Relaxed structures: Fm-3m LaS(100) on P-3m1 BaMg2Sb2(0001)

8 cells of LaS(100) on 7 of BaMg2Sb2(0001), with [01-1] along [1-100]; the film is strained by +0.8% and −0.3% in the plane and +0.1% along its normal. The learned potential PET-MAD placed the film on the substrate, for up to three pairs of terminations. DFT then relaxed up to 6 Å on each side of the interface, with the rest of the substrate held and the rest of the film rigid, and the same atoms of each slab alone.

The interface (21 Ba, 32 La, 42 Mg, 32 S and 42 Sb atoms), relaxed in r2SCAN+rVV10:
169
Lattice="0 8.2721 0 -16.7156 -4.136 0 0 0 48" pbc="T T F"
Mg -14.332 -2.755 7.199
Mg -11.944 1.381 7.199
Mg -7.168 1.381 7.199
Mg -2.392 1.381 7.199
Mg -9.556 5.517 7.199
Mg -4.78 5.517 7.199
Mg -0.004 5.517 7.199
Sb -11.942 -1.378 7.732
Sb -7.166 -1.378 7.732
Sb -14.33 2.758 7.732
Sb -9.554 2.758 7.732
Sb -4.778 2.758 7.732
Sb -0.002 2.758 7.732
Sb -2.39 6.894 7.732
Ba -14.326 0.003 10.037
Ba -9.55 0.003 10.037
Ba -4.775 0.003 10.037
Ba 0.001 0.003 10.037
Ba -11.938 4.139 10.037
Ba -7.162 4.139 10.037
Ba -2.387 4.139 10.037
Sb -14.328 -2.757 12.22
Sb -11.94 1.379 12.22
Sb -7.164 1.379 12.22
Sb -2.388 1.379 12.22
Sb -9.552 5.515 12.22
Sb -4.776 5.515 12.22
Sb 0 5.515 12.22
Mg -11.94 -1.379 13.097
Mg -7.164 -1.379 13.097
Mg -14.328 2.757 13.097
Mg -9.552 2.757 13.097
Mg -4.776 2.757 13.097
Mg 0 2.757 13.097
Mg -2.388 6.893 13.097
Mg -14.328 -2.757 15.115
Mg -11.94 1.379 15.115
Mg -7.164 1.379 15.115
Mg -2.388 1.379 15.115
Mg -9.552 5.515 15.115
Mg -4.776 5.515 15.115
Mg 0 5.515 15.115
Sb -11.94 -1.379 15.993
Sb -7.164 -1.379 15.993
Sb -14.328 2.757 15.993
Sb -9.552 2.757 15.993
Sb -4.776 2.757 15.993
Sb 0 2.757 15.993
Sb -2.388 6.893 15.993
Ba -14.328 0 18.181
Ba -9.552 0 18.181
Ba -4.776 0 18.181
Ba 0 0 18.181
Ba -11.94 4.136 18.181
Ba -7.164 4.136 18.181
Ba -2.388 4.136 18.181
Sb -14.328 -2.757 20.369
Sb -11.94 1.379 20.369
Sb -7.164 1.379 20.369
Sb -2.388 1.379 20.369
Sb -9.552 5.515 20.369
Sb -4.776 5.515 20.369
Sb 0 5.515 20.369
Mg -11.94 -1.379 21.246
Mg -7.164 -1.379 21.246
Mg -14.328 2.757 21.246
Mg -9.552 2.757 21.246
Mg -4.776 2.757 21.246
Mg 0 2.757 21.246
Mg -2.388 6.893 21.246
Mg -14.328 -2.757 23.264
Mg -11.94 1.379 23.264
Mg -7.164 1.379 23.264
Mg -2.388 1.379 23.264
Mg -9.552 5.515 23.264
Mg -4.776 5.515 23.264
Mg 0 5.515 23.264
Sb -11.94 -1.379 24.142
Sb -7.164 -1.379 24.142
Sb -14.328 2.757 24.142
Sb -9.552 2.757 24.142
Sb -4.776 2.757 24.142
Sb 0 2.757 24.142
Sb -2.388 6.893 24.142
Ba -14.315 0.02 26.346
Ba -9.532 -0.004 26.296
Ba -4.779 -0.009 26.296
Ba -16.71 4.126 26.297
Ba -11.955 4.131 26.293
Ba -7.176 4.154 26.342
Ba -2.388 4.17 26.352
Sb -14.43 -2.753 28.529
Sb -7.043 1.383 28.533
Sb -2.38 1.408 28.486
Sb -11.742 1.391 28.559
Sb -9.744 5.524 28.552
Sb -16.625 1.416 28.671
Sb -4.886 5.553 28.662
Mg -2.405 6.98 29.145
Mg -12.16 -1.293 29.319
Mg -7.464 -1.282 29.31
Mg -9.31 2.845 29.318
Mg -4.685 2.818 29.323
Mg -0.067 2.813 29.324
Mg -14.038 2.85 29.296
S -12.778 -1.088 31.838
S -8.633 3.052 31.835
La -14.864 -3.162 31.935
S -8.578 -1.072 31.855
La -2.347 0.928 31.894
La -14.967 0.99 31.945
La -10.758 0.989 31.947
La -6.546 0.98 31.938
S -4.424 3.014 31.854
S -0.266 3.01 31.856
S -12.823 3.073 31.864
La -10.655 5.122 31.942
La -6.439 5.122 31.948
La -2.335 5.149 31.868
S -4.444 -1.046 31.99
S -0.245 7.231 31.995
S -14.884 -3.147 34.832
La -12.78 -1.082 34.839
La -8.603 -1.08 34.823
S -14.877 0.987 34.829
S -10.704 0.986 34.832
S -6.52 0.988 34.832
S -2.345 0.999 34.817
La -12.804 3.052 34.822
La -8.623 3.05 34.835
S -10.7 5.121 34.83
S -6.526 5.125 34.83
S -2.345 5.117 34.79
La -4.426 -1.081 34.866
La -4.444 3.059 34.853
La -0.246 3.061 34.851
La -0.263 7.19 34.869
La -14.88 -3.145 37.761
S -12.793 -1.076 37.752
S -8.614 -1.076 37.752
S -4.435 -1.076 37.752
La -14.88 0.991 37.761
La -10.702 0.991 37.761
La -6.523 0.991 37.761
La -2.344 0.991 37.761
S -12.793 3.06 37.752
S -8.614 3.06 37.752
S -4.435 3.06 37.752
S -0.256 3.06 37.752
La -10.702 5.127 37.761
La -6.523 5.127 37.761
La -2.344 5.127 37.761
S -0.256 7.196 37.752
La -12.794 -1.075 40.556
La -8.615 -1.075 40.556
La -4.436 -1.075 40.556
La -12.794 3.061 40.556
La -8.615 3.061 40.556
La -4.436 3.061 40.556
La -0.257 3.061 40.556
La -0.257 7.197 40.556
S -14.883 -3.143 40.802
S -14.883 0.993 40.802
S -10.704 0.993 40.802
S -6.525 0.993 40.802
S -2.346 0.993 40.802
S -10.704 5.129 40.802
S -6.525 5.129 40.802
S -2.346 5.129 40.802

The strained slab of Fm-3m LaS(100) alone (32 La and 32 S atoms), relaxed in r2SCAN+rVV10:
64
Lattice="0 8.2721 0 -16.7156 -4.136 0 0 0 22.4" pbc="T T F"
S -12.789 -1.063 6.699
S -8.61 -1.064 6.699
S -4.431 -1.064 6.699
S -12.789 3.073 6.699
S -8.61 3.073 6.699
S -4.431 3.073 6.699
S -0.252 3.073 6.699
S -0.252 7.209 6.699
La -14.878 -3.132 6.952
La -14.878 1.004 6.952
La -10.699 1.004 6.952
La -6.52 1.004 6.952
La -2.341 1.004 6.952
La -10.699 5.14 6.952
La -6.52 5.14 6.952
La -2.341 5.141 6.952
La -12.788 -1.065 9.725
La -8.609 -1.065 9.725
La -4.43 -1.065 9.725
La -12.787 3.071 9.725
La -8.609 3.071 9.724
La -4.43 3.071 9.725
La -0.251 3.071 9.725
La -0.251 7.207 9.724
S -14.877 -3.133 9.758
S -14.877 1.003 9.758
S -10.698 1.003 9.758
S -6.519 1.003 9.758
S -2.34 1.003 9.758
S -10.698 5.139 9.758
S -6.519 5.139 9.758
S -2.34 5.139 9.758
La -14.875 -3.136 12.662
S -12.788 -1.067 12.653
S -8.609 -1.067 12.653
S -4.43 -1.067 12.653
La -14.875 1 12.662
La -10.696 1 12.662
La -6.518 1 12.662
La -2.339 1 12.662
S -12.788 3.069 12.653
S -8.609 3.069 12.653
S -4.43 3.069 12.653
S -0.251 3.069 12.653
La -10.696 5.136 12.662
La -6.518 5.136 12.662
La -2.339 5.136 12.662
S -0.251 7.205 12.653
La -12.789 -1.066 15.456
La -8.61 -1.066 15.456
La -4.431 -1.066 15.456
La -12.789 3.07 15.456
La -8.61 3.07 15.456
La -4.431 3.07 15.456
La -0.252 3.07 15.456
La -0.252 7.206 15.456
S -14.877 -3.134 15.703
S -14.877 1.002 15.703
S -10.698 1.002 15.703
S -6.519 1.002 15.703
S -2.341 1.002 15.703
S -10.698 5.138 15.703
S -6.519 5.138 15.703
S -2.341 5.138 15.703
